Relaxed structures: Sr2As2O2Te3

In Sr2As2O2Te3, a fraction x of the Te atoms was replaced by Se. Every composition used one cell of 9 atoms with 3 of these sites, and the atoms and the lattice relaxed.

Sr2As2O2Te2Se (C2/m), relaxed in PBEsol:
{"group": "C2/m", "cell": {"a": 13.706, "b": 4.013, "c": 9.256, "beta": 124.95}, "sites": [["As", "4i", 0.1722, 0.5, 0.1409], ["O", "4i", 0.1821, 0.5, 0.3429], ["Se", "2a", 0, 0, 0], ["Sr", "4i", 0.1048, 0, 0.3977], ["Te", "4i", 0.1485, 0.5, 0.7429]]}

Sr2As2O2TeSe2 (C2/m), unstable to distortion according to a learned potential, relaxed in PBEsol:
{"group": "C2/m", "cell": {"a": 13.1, "b": 3.927, "c": 9.679, "beta": 123.21}, "sites": [["As", "4i", 0.1966, 0.5, 0.1733], ["O", "4i", 0.1874, 0.5, 0.3496], ["Se", "4i", 0.1343, 0.5, 0.6986], ["Sr", "4i", 0.0975, 0, 0.3972], ["Te", "2a", 0, 0, 0]]}

Sr2As2O2Se3 (C2/m), unstable to distortion according to a learned potential, relaxed in r2SCAN:
{"group": "C2/m", "cell": {"a": 13.266, "b": 3.914, "c": 9.43, "beta": 125.0}, "sites": [["As", "4i", 0.1853, 0.5, 0.1565], ["O", "4i", 0.185, 0.5, 0.3422], ["Se", "2a", 0, 0, 0], ["Se", "4i", 0.1426, 0.5, 0.715], ["Sr", "4i", 0.0928, 0, 0.3895]]}

Sr2As2O2Se3 (C2/m), unstable to distortion according to a learned potential, relaxed in PBEsol:
{"group": "C2/m", "cell": {"a": 13.108, "b": 3.872, "c": 9.271, "beta": 124.9}, "sites": [["As", "4i", 0.184, 0.5, 0.1505], ["O", "4i", 0.1851, 0.5, 0.3427], ["Se", "2a", 0, 0, 0], ["Se", "4i", 0.1424, 0.5, 0.7209], ["Sr", "4i", 0.0942, 0, 0.3919]]}
